Relaxed surfaces of AgSn2As3 (Cc)

Miller indices refer to the conventional cell with roughly a = 7.5 Å, b = 13.0 Å, c = 7.5 Å, beta = 109.2°. A slab's termination, or an adsorbate's site, needn't be the most stable one. Unless it was free, the lattice is the bulk crystal's, which may come from another functional.

A (010) slab with CO2H added as an adsorbate (4 Ag, 12 As, 1 C, 1 H, 2 O and 8 Sn atoms), relaxed in RPBE with the first 16 atoms held:
28
Lattice="7.5556 0 0 -2.4608 7.1688 0 0 0 25.4713" pbc="T T F"
As 3.64 2.633 5.846
As -1.303 6.258 5.889
Sn 3.481 0.113 6.538
Ag 5.889 3.754 6.475
As -0.003 2.609 8.171
Sn 2.641 3.353 8.205
Sn -2.377 7.047 8.181
As 2.624 6.102 8.267
Ag 3.809 0.027 10.276
Sn 6.25 3.411 10.419
As -1.094 6.147 10.409
As 3.719 2.596 10.532
As 2.489 6.18 12.44
As 0.136 2.563 12.562
Sn 5.02 6.996 12.552
Ag 2.579 3.611 12.695
Sn 6.304 3.473 14.713
As 3.747 2.601 14.795
As -1.213 6.202 14.791
Sn 1.46 6.991 14.794
Ag 4.569 7.085 16.553
As 0.248 2.441 16.727
Sn 2.757 3.58 17.173
As 2.254 6.234 17.2
O 5.793 3.97 18.183
C -0.738 3.311 18.254
O -0.107 3.049 19.443
H -0.646 3.482 20.14

A (010) slab with CO2H added as an adsorbate (4 Ag, 12 As, 1 C, 1 H, 2 O and 8 Sn atoms), relaxed in RPBE with the first 16 atoms held:
28
Lattice="7.5556 0 0 -2.4608 7.1688 0 0 0 25.4713" pbc="T T F"
As 3.64 2.633 5.846
As -1.303 6.258 5.889
Sn 3.481 0.113 6.538
Ag 5.889 3.754 6.475
As -0.003 2.609 8.171
Sn 2.641 3.353 8.205
Sn -2.377 7.047 8.181
As 2.624 6.102 8.267
Ag 3.809 0.027 10.276
Sn 6.25 3.411 10.419
As -1.094 6.147 10.409
As 3.719 2.596 10.532
As 2.489 6.18 12.44
As 0.136 2.563 12.562
Sn 5.02 6.996 12.552
Ag 2.579 3.611 12.695
Sn 1.339 7.045 14.692
As 3.757 2.596 14.78
Sn -1.16 3.386 14.827
As -1.251 6.161 14.794
Ag 7.353 0.381 16.565
As 2.765 6.005 16.772
Sn 2.548 3.284 17.144
As -0.115 2.847 17.191
O 3.191 0.107 18.355
C 1.792 6.421 18.493
H 2.824 0.23 19.258
O 2.138 5.949 19.556

A (010) slab with CO2H added as an adsorbate (4 Ag, 12 As, 1 C, 1 H, 2 O and 8 Sn atoms), relaxed in RPBE with the first 16 atoms held:
28
Lattice="7.5556 0 0 -2.4608 7.1688 0 0 0 25.4713" pbc="T T F"
As 3.64 2.633 5.846
As -1.303 6.258 5.889
Sn 3.481 0.113 6.538
Ag 5.889 3.754 6.475
As -0.003 2.609 8.171
Sn 2.641 3.353 8.205
Sn -2.377 7.047 8.181
As 2.624 6.102 8.267
Ag 3.809 0.027 10.276
Sn 6.25 3.411 10.419
As -1.094 6.147 10.409
As 3.719 2.596 10.532
As 2.489 6.18 12.44
As 0.136 2.563 12.562
Sn 5.02 6.996 12.552
Ag 2.579 3.611 12.695
As 3.781 2.576 14.745
Sn 6.378 3.39 14.83
As -1.215 6.162 14.787
Sn 1.442 6.998 14.794
Ag 7.195 0.179 16.497
Sn 2.389 3.595 16.858
As -0.117 2.688 17.146
As 2.446 6.262 17.13
O 3.608 2.675 18.374
C 3.137 3.07 19.537
O 2.177 3.834 19.679
H 3.689 2.648 20.401

A (010) slab with CO2H added as an adsorbate (4 Ag, 12 As, 1 C, 1 H, 2 O and 8 Sn atoms), relaxed in RPBE with the first 16 atoms held:
28
Lattice="7.5556 0 0 -2.4608 7.1688 0 0 0 25.4713" pbc="T T F"
As 3.64 2.633 5.846
As -1.303 6.258 5.889
Sn 3.481 0.113 6.538
Ag 5.889 3.754 6.475
As -0.003 2.609 8.171
Sn 2.641 3.353 8.205
Sn -2.377 7.047 8.181
As 2.624 6.102 8.267
Ag 3.809 0.027 10.276
Sn 6.25 3.411 10.419
As -1.094 6.147 10.409
As 3.719 2.596 10.532
As 2.489 6.18 12.44
As 0.136 2.563 12.562
Sn 5.02 6.996 12.552
Ag 2.579 3.611 12.695
As 3.81 2.568 14.74
Sn -1.161 3.406 14.825
As -1.216 6.172 14.782
Sn 1.433 6.988 14.795
Ag 7.153 0.075 16.517
Sn 2.408 3.595 16.818
As -0.058 2.604 17.071
As 2.375 6.252 17.145
O 2.991 2.689 18.662
O 4.691 4.194 18.743
C 4.039 3.267 19.221
H 4.286 2.814 20.205

A (010) slab (4 Ag, 12 As and 8 Sn atoms), relaxed in RPBE with the first 16 atoms held:
24
Lattice="7.5556 0 0 -2.4608 7.1688 0 0 0 25.4713" pbc="T T F"
As 3.64 2.633 5.846
As -1.303 6.258 5.889
Sn 3.481 0.113 6.538
Ag 5.889 3.754 6.475
As -0.003 2.609 8.171
Sn 2.641 3.353 8.205
Sn -2.377 7.047 8.181
As 2.624 6.102 8.267
Ag 3.809 0.027 10.276
Sn 6.25 3.411 10.419
As -1.094 6.147 10.409
As 3.719 2.596 10.532
As 2.489 6.18 12.44
As 0.136 2.563 12.562
Sn 5.02 6.996 12.552
Ag 2.579 3.611 12.695
As 3.864 2.513 14.698
Sn -1.139 3.46 14.795
As -1.23 6.19 14.8
Sn 1.41 6.936 14.767
Sn 2.265 3.699 16.425
Ag 7.138 0.165 16.512
As -0.052 2.668 17.079
As 2.423 6.215 17.118
